Relaxed crystal structures

Mo6Co7 (R-3m), relaxed in PBE:
{"group": "R-3m", "cell": {"a": 4.746, "c": 25.42}, "sites": [["Mo", "6c", 0, 0, 0.1658], ["Mo", "6c", 0, 0, 0.3471], ["Mo", "6c", 0, 0, 0.4506], ["Co", "3a", 0, 0, 0], ["Co", "18h", 0.1671, 0.8329, 0.923]]}

Mo6Fe7 (R-3m), relaxed in PBE:
{"group": "R-3m", "cell": {"a": 4.753, "c": 25.805}, "sites": [["Mo", "6c", 0, 0, 0.1659], ["Mo", "6c", 0, 0, 0.3483], ["Mo", "6c", 0, 0, 0.4516], ["Fe", "3a", 0, 0, 0], ["Fe", "18h", 0.1681, 0.8319, 0.9238]]}

Nb6Co7 (R-3m), relaxed in PBE:
{"group": "R-3m", "cell": {"a": 4.877, "c": 25.992}, "sites": [["Nb", "6c", 0, 0, 0.1655], ["Nb", "6c", 0, 0, 0.3442], ["Nb", "6c", 0, 0, 0.4494], ["Co", "3a", 0, 0, 0], ["Co", "18h", 0.1655, 0.8345, 0.9242]]}

Mg6Co7 (R-3m), relaxed in PBE:
{"group": "R-3m", "cell": {"a": 4.906, "c": 27.016}, "sites": [["Mg", "6c", 0, 0, 0.1662], ["Mg", "6c", 0, 0, 0.3471], ["Mg", "6c", 0, 0, 0.4481], ["Co", "3a", 0, 0, 0], ["Co", "18h", 0.1681, 0.8319, 0.9258]]}

Fe6Co7 (R-3m), relaxed in PBE:
{"group": "R-3m", "cell": {"a": 4.624, "c": 24.637}, "sites": [["Fe", "6c", 0, 0, 0.1658], ["Fe", "6c", 0, 0, 0.3483], ["Fe", "6c", 0, 0, 0.4524], ["Co", "3a", 0, 0, 0], ["Co", "18h", 0.1689, 0.8311, 0.9218]]}

Sc2Fe4Co7 (R-3m), relaxed in PBE:
{"group": "R-3m", "cell": {"a": 4.719, "c": 25.462}, "sites": [["Fe", "6c", 0, 0, 0.1663], ["Sc", "6c", 0, 0, 0.3537], ["Fe", "6c", 0, 0, 0.4558], ["Co", "3a", 0, 0, 0], ["Co", "18h", 0.1678, 0.8322, 0.9188]]}

Mn6Co7 (R-3m), relaxed in PBE:
{"group": "R-3m", "cell": {"a": 4.651, "c": 24.973}, "sites": [["Mn", "6c", 0, 0, 0.1665], ["Mn", "6c", 0, 0, 0.3495], ["Mn", "6c", 0, 0, 0.4564], ["Co", "3a", 0, 0, 0], ["Co", "18h", 0.1685, 0.8315, 0.9221]]}

Ta7Fe6 (R-3m), relaxed in PBE:
{"group": "R-3m", "cell": {"a": 4.936, "c": 27.168}, "sites": [["Ta", "6c", 0, 0, 0.167], ["Ta", "6c", 0, 0, 0.348], ["Ta", "6c", 0, 0, 0.4512], ["Ta", "3a", 0, 0, 0], ["Fe", "18h", 0.17, 0.83, 0.9222]]}

Nb2Fe4Co7 (R-3m), relaxed in PBE:
{"group": "R-3m", "cell": {"a": 4.686, "c": 25.083}, "sites": [["Fe", "6c", 0, 0, 0.1661], ["Nb", "6c", 0, 0, 0.3551], ["Fe", "6c", 0, 0, 0.4558], ["Co", "3a", 0, 0, 0], ["Co", "18h", 0.1685, 0.8315, 0.9205]]}

W6Fe7 (R-3m), relaxed in PBE:
{"group": "R-3m", "cell": {"a": 4.756, "c": 25.94}, "sites": [["W", "6c", 0, 0, 0.1658], ["W", "6c", 0, 0, 0.3479], ["W", "6c", 0, 0, 0.4509], ["Fe", "3a", 0, 0, 0], ["Fe", "18h", 0.1679, 0.8321, 0.9239]]}

Fe4Co9 (R-3m), relaxed in PBE:
{"group": "R-3m", "cell": {"a": 4.617, "c": 24.414}, "sites": [["Fe", "6c", 0, 0, 0.1656], ["Fe", "6c", 0, 0, 0.3485], ["Co", "6c", 0, 0, 0.453], ["Co", "3a", 0, 0, 0], ["Co", "18h", 0.1691, 0.8309, 0.9213]]}
